Computed properties of ZnRuAs (P4/nmm)

ZnRuAs was derived from MgRuAs (P4/nmm; itself a constructed crystal) by replacing Mg by Zn.

r2SCAN: meta-GGA DFT, gave the structure
HSE06: hybrid DFT, relaxed for itself

Computing times, on virtual CPUs of a shared AMD EPYC server
Method | k-points | One run
r2SCAN | 9×9×6 | 35 s on 1 CPU
r2SCAN+SOC | 9×9×6 | 65 s on 1 CPU
HSE06 | 7×7×5 | 68 s on 2 CPUs
HSEsol | 7×7×5 | 57 s on 2 CPUs
PBEsol+DMFT (w2dynamics) | 10×10×8 | not given
One run is the wall time to compute the 6-atom cell from scratch, at fixed geometry with those k-points, plus any analysis of its bands, orbitals and charges, which differs between methods. DMFT's k-points and times are for primitive cells, which can have fewer atoms, and one run covers its bands and all the iterations of its loop.

The plasma energy is the unscreened one, from the bands' slopes on the Fermi surface, which was sampled on a fine grid of its own, and not on the k-mesh. It is not the plasmon's energy, which is shifted by transitions between bands. Among metals that have been measured, Drude fits to optical data mostly come within 10% of such values for simple and noble metals. They are up to about 40% lower for transition metals and their compounds, and lower still for strongly correlated ones. The mean over directions is a root mean square. The resistivity is only the part that phonons cause in a perfect, ordered crystal, by the Boltzmann equation with harmonic phonons and no thermal expansion. In tests, half of 74 compounds measured 1.1 to 2 times r2SCAN's value, or 1.2 to 2.1 times PBEsol's, in part from their defects. A quarter measured more, carbides often several times as much, and a few about a third less than was computed. The mean over directions is the inverse of the mean conductivity, and is near a polycrystal's value. HSE06 tends to make a metal's bands too wide and its moments too large, so a GGA is often nearer to measurement.

Tetragonal, P4/nmm (No. 129, origin choice 1), with a = 4.145 Å, c = 5.530 Å
Zn 2c (1/2, 0, 0.303)
As 2c (0, 1/2, 0.252)
Ru 2a (0, 0, 0)

Formation energy (eV/atom): r2SCAN gives −0.246, HSE06 gives −0.353
Volume per atom (Å³): r2SCAN gives 15.84, HSE06 gives 15.79
Resistivity from phonons at 300 K (mean over directions), in μΩ cm: r2SCAN gives 37.7
Drude plasma energy (mean over directions), in eV: r2SCAN gives 4.37

It has no band gap in r2SCAN. It has none in HSE06 or HSEsol either. Dynamical mean-field theory (PBEsol+DMFT in w2dynamics; U = 4.7 eV and J = 0.62 eV on Ru d; a static U of 2 eV on As p) describes the paramagnet at 600 K. Such results depend on U and J, and some true Mott insulators stay metals. The paramagnet is a Fermi liquid. It has a mass enhancement of 1.1 and no large unscreened d moment.

At 0 K, r2SCAN finds no imaginary vibration in a supercell of 108 atoms.